Relaxed structures from a DFT study of these cases:
- solid Zn(tmeda)(C3H9SeSi)2 (C3H9SeSi has SMILES C[Si](C)(C)[Se-]); molecular crystal, 4 formula units per primitive cell, an ordered model of a disordered crystal
- gaseous Zn(tmeda)(C3H9SeSi)2 (C3H9SeSi has SMILES C[Si](C)(C)[Se-]); 4 formula units per primitive cell, an ordered model of a disordered crystal

They can include metastable forms, forms that only their symmetry keeps from distorting, and reference structures, such as a clean host or a free molecule. Many lattices were held, and may come from another functional.

The crystal (ZnSi2C12H34N2Se2), relaxed in rev-vdW-DF2 with the lattice free:
{"group": "P2_1/c", "cell": {"a": 8.274, "b": 14.233, "c": 20.223, "beta": 113.49}, "sites": [["C", "4e", 0.054, 0.0073, 0.1424], ["C", "4e", 0.0787, 0.5855, 0.3666], ["C", "4e", 0.0924, 0.6617, 0.6415], ["C", "4e", 0.0932, 0.5909, 0.2486], ["C", "4e", 0.1204, 0.087, 0.9632], ["C", "4e", 0.1578, 0.0425, 0.5878], ["C", "4e", 0.2637, 0.2476, 0.6162], ["C", "4e", 0.2854, 0.6788, 0.0016], ["C", "4e", 0.3105, 0.1652, 0.426], ["C", "4e", 0.3557, 0.6177, 0.3554], ["C", "4e", 0.4797, 0.0963, 0.7231], ["C", "4e", 0.4835, 0.6748, 0.1673], ["H", "4e", 0.0097, 0.6532, 0.3485], ["H", "4e", 0.0184, 0.085, 0.9858], ["H", "4e", 0.024, 0.0618, 0.5502], ["H", "4e", 0.0243, 0.7285, 0.6204], ["H", "4e", 0.0276, 0.049, 0.2763], ["H", "4e", 0.0601, 0.6666, 0.2443], ["H", "4e", 0.1323, 0.2329, 0.076], ["H", "4e", 0.1394, 0.0253, 0.1137], ["H", "4e", 0.141, 0.5018, 0.6999], ["H", "4e", 0.1491, 0.6641, 0.7007], ["H", "4e", 0.1514, 0.528, 0.109], ["H", "4e", 0.1644, 0.7032, 0.0068], ["H", "4e", 0.1684, 0.5934, 0.4238], ["H", "4e", 0.1773, 0.5755, 0.2194], ["H", "4e", 0.1917, 0.1841, 0.3782], ["H", "4e", 0.1964, 0.1523, 0.9799], ["H", "4e", 0.1991, 0.6519, 0.6222], ["H", "4e", 0.2127, 0.0282, 0.9849], ["H", "4e", 0.2413, 0.038, 0.5567], ["H", "4e", 0.2807, 0.6014, 0.9988], ["H", "4e", 0.2821, 0.7051, 0.9498], ["H", "4e", 0.2913, 0.1871, 0.4746], ["H", "4e", 0.3112, 0.1949, 0.1557], ["H", "4e", 0.3221, 0.0878, 0.427], ["H", "4e", 0.3301, 0.6943, 0.3498], ["H", "4e", 0.3538, 0.2415, 0.5882], ["H", "4e", 0.3657, 0.6978, 0.1756], ["H", "4e", 0.3983, 0.1996, 0.2869], ["H", "4e", 0.4272, 0.6004, 0.4128], ["H", "4e", 0.4346, 0.593, 0.8071], ["H", "4e", 0.4376, 0.5986, 0.3259], ["H", "4e", 0.4626, 0.6459, 0.7319], ["H", "4e", 0.4804, 0.0264, 0.7468], ["H", "4e", 0.4853, 0.5973, 0.1672], ["N", "4e", 0.036, 0.0839, 0.8837], ["N", "4e", 0.1887, 0.5646, 0.3253], ["Se", "4e", 0.0689, 0.1585, 0.7199], ["Se", "4e", 0.4843, 0.6195, 0.5735], ["Si", "4e", 0.251, 0.1332, 0.661], ["Si", "4e", 0.4879, 0.7196, 0.0802], ["Zn", "4e", 0.229, 0.0868, 0.8356]]}

A free molecule (12 C, 34 H, 2 N, 2 Se, 2 Si and 1 Zn atoms), relaxed in rev-vdW-DF2:
53
pbc="F F F"
H -1.923 -0.088 2.911
H -3.001 -0.424 1.531
H -3.457 0.828 2.745
H -2.152 2.927 2.828
H -0.738 3.125 1.723
H -0.669 1.921 3.008
H -0.583 3.279 -2.898
H 0.539 1.887 -2.713
H 0.475 3.133 -1.445
H -2.473 1.68 -3.151
H -2.66 0.359 -1.93
H -1.26 0.362 -3.007
H -3.524 2.661 0.877
H -3.397 1.147 -0.051
H -2.761 3.216 -1.377
H -1.41 3.486 -0.253
H -0.481 -3.353 -4.194
H -1.567 -2.033 -3.685
H -1.793 -3.666 -3.026
H 2.101 -1.804 -3.247
H 2.055 -0.923 -1.692
H 0.974 -0.45 -3.02
H 1.494 -4.603 -2.277
H 0.254 -4.869 -1.022
H 1.741 -3.977 -0.624
H 4.525 -0.11 3.608
H 3.872 1.542 3.435
H 4.858 0.836 2.133
H 3.38 -2.441 1.942
H 3.672 -1.568 0.41
H 2.031 -2.155 0.809
H 1.673 -1.193 4.16
H 0.363 -0.922 2.986
H 0.974 0.437 3.983
Se -1.088 -1.771 -0.134
Se 1.799 1.48 0.609
C -2.617 0.365 2.191
C -1.34 2.402 2.286
C -0.128 2.574 -2.174
C -1.942 1.011 -2.444
C -2.809 1.967 0.389
C -2.045 2.706 -0.701
C -1.035 -2.931 -3.337
C 1.437 -1.313 -2.515
C 0.988 -4.146 -1.409
C 4.094 0.61 2.893
C 2.95 -1.717 1.228
C 1.264 -0.471 3.432
N -1.898 1.373 1.39
N -1.165 1.799 -1.47
Si 0.14 -2.542 -1.913
Si 2.542 -0.098 2.094
Zn -0.282 0.456 0.106
